Relaxed structures from a DFT study of cleavage through a sheet of Rh on Cu sites in the (111) plane of Cu (Fm-3m); 4.52 Rh per nm² or 1 per 4 primitive cells of the plane, neutral cell, cut between atomic planes 2.06 Å apart

They can include metastable forms, forms that only their symmetry keeps from distorting, and reference structures, such as a clean host or a free molecule. Many lattices were held, and may come from another functional. Learned potentials proposed many of the starting structures, and made any amorphous part.

A slab (27 Cu and 1 Rh atoms), relaxed in r2SCAN with the first 4 atoms held:
28
Lattice="5.0534 0 0 2.5267 4.3764 0 0 0 24.9" pbc="T T F"
Cu 1.264 0.728 12.439
Cu 3.791 0.728 12.439
Cu 2.527 2.916 12.439
Cu 5.054 2.916 12.439
Cu 1.264 0.728 6.295
Cu 3.791 0.729 6.291
Cu 2.528 2.916 6.291
Cu 5.053 2.916 6.291
Cu 2.528 1.458 8.336
Cu 5.054 1.458 8.336
Cu 3.791 3.645 8.336
Cu 6.317 3.646 8.337
Cu 1.264 2.186 10.386
Cu 3.791 2.187 10.386
Cu 2.528 4.375 10.386
Cu 5.054 4.375 10.386
Cu 2.531 1.46 14.496
Cu 5.05 1.46 14.496
Cu 3.791 3.641 14.496
Cu 6.317 3.646 14.505
Cu 1.264 2.189 16.551
Cu 3.791 2.187 16.571
Cu 2.526 4.374 16.551
Cu 5.056 4.374 16.551
Rh 1.264 0.728 18.632
Cu 3.791 0.723 18.633
Cu 2.523 2.919 18.633
Cu 5.058 2.919 18.633

A periodic cell of the crystal with a sheet of the guest (Cu27Rh), relaxed in r2SCAN with its height free:
{"group": "R-3m", "cell": {"a": 5.053, "c": 43.505}, "sites": [["Cu", "6c", 0, 0, 0.1429], ["Cu", "6c", 0, 0, 0.2855], ["Cu", "6c", 0, 0, 0.4291], ["Cu", "9e", 0, 0.5, 0], ["Cu", "18h", 0.0002, 0.5001, 0.857], ["Cu", "18h", 0.0006, 0.5003, 0.4289], ["Cu", "18h", 0.0021, 0.5011, 0.2849], ["Rh", "3a", 0, 0, 0]]}
